Relaxed surfaces of Zn2SnGeN4 (Pmn21)

Miller indices refer to the conventional cell with roughly a = 6.6 Å, b = 5.8 Å, c = 5.4 Å. A slab's termination, or an adsorbate's site, needn't be the most stable one. Unless it was free, the lattice is the bulk crystal's, which may come from another functional.

A (010) slab (4 Ge, 16 N, 4 Sn and 8 Zn atoms), relaxed in r2SCAN:
32
Lattice="5.3348 0 0 0 6.4874 0 0 0 23.7911" pbc="T T F"
N 0.644 1.521 7.177
N 0.644 4.966 7.177
Zn 2.543 1.593 7.415
Zn 2.543 4.895 7.415
Ge 0.034 0 8.012
N 3.492 0 8.058
Sn 0.022 3.244 8.07
N 3.284 3.244 8.241
N 0.603 0 9.847
Sn 2.67 0 10.002
N 0.805 3.244 10.027
Ge 2.657 3.244 10.047
Zn 0.022 1.617 10.923
N 3.312 1.733 10.923
N 3.312 4.755 10.923
Zn 0.022 4.871 10.923
N 0.645 1.511 12.868
Zn 2.69 1.627 12.868
Zn 2.69 4.861 12.868
N 0.645 4.976 12.868
Ge 5.324 0 13.744
N 3.472 0 13.765
Sn 0.002 3.244 13.789
N 3.271 3.244 13.945
N 0.617 0 15.55
Sn 2.689 0 15.721
N 0.824 3.244 15.733
Ge 2.702 3.244 15.779
Zn 5.211 1.651 16.376
Zn 5.211 4.836 16.376
N 3.311 1.722 16.614
N 3.311 4.765 16.614
